Relaxed structures from a DFT study of the gas-phase ligand exchange SiH(CH3)3 + Al(CH3)3 → Si(CH3)4 + AlH(CH3)2

They can include metastable forms and fragments. Learned potentials proposed many of the starting structures.

The reactants' complex (1 Al, 6 C, 19 H and 1 Si atoms, singlet), relaxed in ωB97X-D3(BJ):
27
pbc="F F F"
C -1.74 -1.414 0.294
H -2.723 -1.755 -0.072
H -1.903 -0.789 1.183
H -1.161 -2.299 0.599
Si -0.871 -0.476 -1.058
H 0.492 -0.037 -0.575
C -0.486 -1.576 -2.514
H 0.118 -2.444 -2.207
H -1.419 -1.955 -2.964
H 0.069 -1.03 -3.292
C -1.791 1.06 -1.568
H -2.755 0.786 -2.029
H -1.216 1.641 -2.305
H -1.995 1.706 -0.702
Al 1.212 0.57 1.12
C 1.312 -1.162 2.046
H 2.097 -1.126 2.824
H 0.375 -1.452 2.55
H 1.594 -1.984 1.365
C 2.827 1.248 0.228
H 2.599 2.015 -0.532
H 3.406 0.449 -0.266
H 3.503 1.722 0.963
C -0.181 1.863 1.631
H -0.29 2.682 0.899
H -1.178 1.421 1.795
H 0.106 2.337 2.588
